Relaxed surfaces of Cd7ZnTe8 (F-43m)

Miller indices refer to the conventional cell with roughly a = 13.0 Å. A slab's termination, or an adsorbate's site, needn't be the most stable one. Unless it was free, the lattice is the bulk crystal's, which may come from another functional.

A (110) slab (21 Cd, 24 Te and 3 Zn atoms), relaxed in r2SCAN with the first 16 atoms held:
48
Lattice="9.1952 0 0 0 13.004 0 0 0 25.9706" pbc="T T F"
Cd 0 0 11.788
Cd 4.598 0.016 11.788
Te 2.202 4.945 11.788
Te 6.993 4.945 11.788
Zn 0 6.502 11.788
Cd 4.598 6.486 11.788
Te 2.3 11.378 11.788
Te 6.895 11.378 11.788
Te 0 8.059 13.99
Te 0 1.626 14.087
Cd 2.31 3.251 14.075
Cd 6.885 3.251 14.075
Te 4.598 8.128 14.085
Cd 2.287 9.753 14.098
Cd 6.908 9.753 14.098
Te 4.598 1.557 14.183
Te 2.288 4.731 6.919
Te 6.907 4.731 6.919
Te 2.426 11.373 7.064
Te 6.769 11.373 7.064
Cd 4.598 6.036 7.699
Cd 0 6.042 7.77
Cd 0 12.565 7.764
Zn 4.598 12.581 7.875
Cd 2.301 3.361 9.379
Cd 6.894 3.361 9.379
Cd 2.294 9.808 9.404
Cd 6.901 9.808 9.404
Te 4.598 1.645 9.47
Te 0 1.702 9.532
Te 4.598 8.145 9.497
Te 0 8.102 9.641
Te 2.384 11.507 16.32
Te 6.811 11.507 16.32
Zn 4.598 0.036 16.407
Te 2.304 4.916 16.375
Te 6.892 4.916 16.375
Cd 0 0.085 16.504
Cd 0 6.592 16.459
Cd 4.598 6.602 16.514
Cd 2.3 2.731 18.085
Cd 6.895 2.731 18.085
Cd 2.331 9.377 18.102
Cd 6.864 9.377 18.102
Te 4.598 1.302 18.703
Te 0 8.078 18.847
Te 4.598 8.029 18.941
Te 0 1.462 18.96

A (100) slab (14 Cd, 16 Te and 2 Zn atoms), relaxed in r2SCAN:
32
Lattice="9.1952 0 0 0 9.1952 0 0 0 27.384" pbc="T T F"
Te 0.309 2.3 8.635
Te 8.886 6.895 8.635
Cd 6.875 2.382 8.673
Cd 2.32 6.813 8.673
Te 4.26 2.435 8.938
Te 4.936 6.761 8.938
Cd 0 0 10.334
Cd 0 4.598 10.352
Cd 4.598 0 10.47
Zn 4.598 4.598 10.53
Te 6.845 4.542 12.004
Te 2.35 4.653 12.004
Te 6.937 0.054 12.07
Te 2.258 9.141 12.07
Cd 2.277 2.317 13.611
Cd 6.918 6.878 13.611
Cd 6.915 2.32 13.773
Cd 2.28 6.875 13.773
Te 4.543 2.34 15.314
Te 4.652 6.856 15.314
Te 0.055 2.248 15.38
Te 9.14 6.948 15.38
Zn 0 0 16.854
Cd 4.598 0 16.914
Cd 0 4.598 17.032
Cd 4.598 4.598 17.05
Te 7.032 0.338 18.446
Te 2.163 8.857 18.446
Cd 2.215 2.277 18.711
Te 6.898 4.289 18.749
Te 2.297 4.906 18.749
Cd 6.98 6.918 18.711

A (110) slab (21 Cd, 24 Te and 3 Zn atoms), relaxed in r2SCAN:
48
Lattice="9.1952 0 0 0 13.004 0 0 0 28.366" pbc="T T F"
Te 4.598 8.055 7.03
Te 0 8.134 7.188
Cd 2.35 9.297 7.934
Cd 6.845 9.297 7.934
Te 2.289 4.758 9.253
Te 6.906 4.758 9.253
Cd 4.598 6.345 9.36
Cd 0 6.374 9.473
Te 2.408 11.552 9.645
Te 6.787 11.552 9.645
Cd 0 12.833 10.233
Zn 4.598 12.798 10.338
Cd 2.309 3.617 11.743
Cd 6.886 3.617 11.743
Te 4.598 8.11 11.742
Te 4.598 1.804 11.902
Te 0 8.06 11.909
Te 0 1.899 11.984
Cd 2.294 9.709 11.954
Cd 6.901 9.709 11.954
Cd 0 0.134 14.183
Cd 4.598 0.131 14.183
Te 2.21 5.092 14.183
Te 6.985 5.092 14.183
Zn 0 6.639 14.183
Cd 4.598 6.666 14.183
Te 2.297 11.46 14.183
Te 6.898 11.46 14.183
Te 0 1.899 16.382
Cd 2.294 9.709 16.412
Cd 6.901 9.709 16.412
Te 4.598 1.804 16.463
Te 0 8.06 16.457
Cd 2.309 3.617 16.623
Cd 6.886 3.617 16.623
Te 4.598 8.11 16.624
Zn 4.598 12.798 18.028
Cd 0 12.833 18.133
Te 2.408 11.552 18.721
Te 6.787 11.552 18.721
Cd 0 6.374 18.893
Cd 4.598 6.345 19.006
Te 2.289 4.758 19.113
Te 6.906 4.758 19.113
Cd 2.35 9.297 20.432
Cd 6.845 9.297 20.432
Te 0 8.134 21.178
Te 4.598 8.055 21.336

A (331) slab (28 Cd, 32 Te and 4 Zn atoms), relaxed in r2SCAN with the first 25 atoms held:
64
Lattice="9.1952 0 0 4.5976 20.0406 0 0 0 25.2059" pbc="T T F"
Te 2.202 6.922 10.542
Te 6.993 6.922 10.542
Te 9.195 16.877 10.558
Te 4.598 16.832 10.667
Cd 4.598 2.125 11.672
Cd 9.195 2.11 11.676
Cd 6.908 12.132 11.687
Cd 11.483 12.132 11.687
Te 2.3 0.527 12.049
Te 6.895 0.527 12.049
Te 4.598 10.548 12.048
Te 9.195 10.459 11.971
Cd 2.31 5.799 13.157
Cd 6.885 5.799 13.157
Zn 4.598 15.822 13.168
Cd 9.195 15.806 13.172
Te 9.195 4.22 13.542
Te 6.8 14.306 13.525
Te 11.591 14.306 13.525
Te 4.598 4.175 13.65
Cd 4.598 9.493 14.659
Cd 9.195 9.509 14.656
Cd 6.885 19.516 14.671
Cd 11.506 19.516 14.671
Te 4.598 17.842 14.954
Te 4.598 9.03 7.312
Te 7.033 19.283 7.388
Te 11.357 19.283 7.388
Te 9.195 8.976 7.567
Cd 9.195 0.484 7.779
Cd 6.888 10.433 7.837
Cd 11.502 10.433 7.837
Zn 4.598 0.579 7.862
Te 4.598 3.02 8.836
Te 6.898 13.036 8.837
Te 11.493 13.036 8.837
Te 9.195 3.06 8.858
Cd 2.302 4.514 9.306
Cd 6.894 4.514 9.306
Cd 9.195 14.492 9.307
Cd 4.598 14.466 9.364
Cd 4.598 8.467 10.13
Cd 6.882 18.5 10.14
Cd 11.509 18.5 10.14
Zn 9.195 8.473 10.178
Te 2.295 7.892 14.975
Te 6.9 7.892 14.975
Te 9.195 17.91 14.972
Zn 4.598 2.868 16.209
Cd 9.195 2.927 16.29
Cd 6.861 12.995 16.27
Cd 11.529 12.995 16.27
Te 2.395 1.474 16.57
Te 6.801 1.474 16.57
Te 4.598 11.409 16.648
Te 9.195 11.488 16.558
Cd 2.299 6.039 17.093
Cd 6.896 6.039 17.093
Cd 4.598 16.123 17.178
Cd 9.195 16.146 17.156
Te 4.598 4.837 17.992
Te 9.195 5.046 18.202
Te 6.903 15.077 18.213
Te 11.487 15.077 18.213

A (210) slab (28 Cd, 32 Te and 4 Zn atoms), relaxed in r2SCAN with the first 20 atoms held:
64
Lattice="13.004 0 0 -6.502 14.539 0 0 0 26.0099" pbc="T T F"
Te 4.945 9.42 11.46
Te 8.059 2.089 11.582
Te 1.626 2.182 11.551
Te -1.626 9.451 11.552
Cd 0 0 12.278
Zn 6.502 0 12.278
Cd 3.251 7.284 12.286
Cd 9.753 7.255 12.271
Te 4.876 5.088 13.004
Te -4.876 12.357 13.006
Te 1.557 12.45 12.975
Te -1.557 5.119 13.097
Cd 3.251 2.901 13.747
Cd 9.753 2.915 13.718
Cd 0.016 10.177 13.732
Cd 6.486 10.177 13.732
Te 4.945 0.696 14.368
Te 11.378 0.727 14.46
Te 1.557 7.905 14.49
Te 8.128 7.997 14.459
Te 8.028 0.927 6.851
Te 5.024 8.307 7.113
Te 5.088 3.662 8.338
Cd 0.608 13.427 8.329
Te -1.414 3.516 8.434
Cd 3.937 6.203 8.383
Te 1.835 10.93 8.352
Te -4.662 10.628 8.486
Cd 9.681 5.248 8.941
Cd 9.469 1.62 9.021
Cd 6.396 12.329 8.979
Zn 6.383 8.869 9.148
Cd 3.788 1.795 9.829
Cd 0.5 9.06 9.799
Te 1.635 6.52 10.055
Te 7.873 6.71 10.211
Te -1.525 13.82 10.218
Te 4.674 13.954 10.17
Cd 6.409 4.254 10.741
Cd -0.081 4.349 10.799
Cd -3.307 11.622 10.77
Cd 3.163 11.552 10.753
Zn -0.091 5.791 15.221
Cd 6.475 5.859 15.234
Cd 3.205 13.13 15.207
Cd -3.325 13.097 15.256
Te 1.296 3.489 15.77
Te -1.84 10.676 15.827
Te 8.245 3.771 16
Te 4.97 11.028 16.001
Cd 7.062 1.291 16.114
Cd 3.751 8.551 16.133
Cd 3.148 5.006 16.926
Cd -0.278 0.967 17.023
Cd -3.453 8.301 16.974
Cd -0.016 12.238 16.953
Te -1.286 6.544 17.406
Zn 7.21 11.283 17.606
Te -4.749 13.646 17.576
Te 5.103 6.661 17.65
Te 1.893 13.948 17.658
Cd 10.613 4.042 17.759
Te 7.829 9.217 18.87
Te 11.156 1.787 19.081
